Relaxed structures: Pna21 MgSiN2(100) on Pm-3m SrTiO3(110)

2 cells of MgSiN2(100) on 3 of SrTiO3(110), with [010] along [1-11]; the film is strained by +4.9% and −3.9% in the plane and −1.4% along its normal. The learned potential PET-MAD placed the film on the substrate, for up to three pairs of terminations. DFT then relaxed up to 6 Å on each side of the interface, with the rest of the substrate held and the rest of the film rigid, and the same atoms of each slab alone.

The strained slab of Pna21 MgSiN2(100) alone (28 Mg, 56 N and 28 Si atoms), relaxed in r2SCAN+rVV10:
112
Lattice="3.902 5.5182 0 -7.804 5.5182 0 0 0 30.24" pbc="T T F"
N -1.956 2.749 6.839
N -5.856 5.505 6.838
Mg -0.193 1.666 6.869
Mg -4.092 4.423 6.869
N 0.438 5.664 7.196
N -3.465 8.423 7.196
Si 1.677 4.612 7.388
Si -2.225 7.371 7.389
N 3.161 5.321 7.605
N -0.742 8.079 7.607
Mg -1.144 4.395 7.653
Mg -5.046 7.153 7.652
Si 0.835 7.31 7.667
Si -3.066 10.069 7.666
N 1.211 3.048 7.852
N -2.691 5.807 7.853
N 1.195 7.201 9.432
N -2.708 9.961 9.432
Si 0.741 3.111 9.592
Mg 2.822 5.845 9.614
Si -3.161 5.87 9.592
Mg -1.082 8.605 9.615
N -0.763 3.933 9.703
N -4.665 6.692 9.703
N 0.474 1.526 10.178
N -3.429 4.284 10.178
Si -2.163 3.105 10.29
Mg -0.12 5.82 10.307
Si -6.065 5.864 10.29
Mg -4.023 8.579 10.307
N 1.93 4.087 10.453
N -1.972 6.846 10.453
N -1.969 2.713 11.995
N -5.871 5.472 11.995
Mg -0.123 1.689 12.133
Mg -4.025 4.448 12.133
Si 1.738 4.496 12.168
Si -2.164 7.255 12.168
N 0.471 5.661 12.303
N -3.431 8.42 12.303
N 3.149 5.311 12.753
N -0.753 8.07 12.753
Mg -1.109 4.434 12.922
Mg -5.011 7.193 12.922
Si 0.768 7.262 12.889
Si -3.134 10.021 12.889
N 1.213 3.071 13.061
N -2.689 5.83 13.061
N 1.214 7.209 14.588
N -2.688 9.969 14.588
Mg 2.791 5.813 14.726
Mg -1.111 8.573 14.726
Si 0.767 3.122 14.76
Si -3.135 5.881 14.76
N -0.754 3.931 14.895
N -4.656 6.691 14.895
N 0.469 1.521 15.346
N -3.433 4.28 15.346
Si -2.165 3.115 15.481
Mg -0.122 5.827 15.515
Si -6.067 5.874 15.481
Mg -4.024 8.586 15.515
N 1.932 4.092 15.654
N -1.97 6.851 15.654
N -1.969 2.713 17.18
N -5.871 5.472 17.18
Mg -0.123 1.689 17.319
Mg -4.025 4.448 17.319
Si 1.738 4.496 17.353
Si -2.164 7.255 17.353
N 0.471 5.661 17.488
N -3.431 8.42 17.488
N 3.149 5.311 17.938
N -0.753 8.07 17.938
Mg -1.109 4.434 18.107
Mg -5.011 7.193 18.107
Si 0.768 7.262 18.075
Si -3.134 10.021 18.075
N 1.213 3.071 18.246
N -2.689 5.83 18.246
N 1.221 7.218 19.786
N -2.681 9.977 19.786
Si 0.78 3.123 19.945
Mg 2.799 5.815 19.927
Si -3.122 5.882 19.945
Mg -1.103 8.574 19.927
N -0.754 3.921 20.062
N -4.656 6.68 20.062
N 0.465 1.528 20.532
N -3.437 4.287 20.532
Si -2.163 3.146 20.645
Mg -0.136 5.791 20.614
Si -6.065 5.905 20.645
Mg -4.038 8.55 20.614
N 1.935 4.113 20.804
N -1.967 6.872 20.804
N -1.948 2.728 22.39
N -5.85 5.487 22.39
Mg -0.098 1.736 22.581
Si 1.716 4.414 22.57
Mg -4 4.495 22.581
N 0.465 5.648 22.625
Si -2.186 7.173 22.57
N -3.437 8.407 22.625
Si 0.64 7.279 22.857
Si -3.262 10.038 22.857
N 3.135 5.338 23.049
N -0.767 8.097 23.049
N 1.183 3.053 23.401
Mg -1.109 4.515 23.36
N -2.719 5.812 23.401
Mg -5.011 7.274 23.36
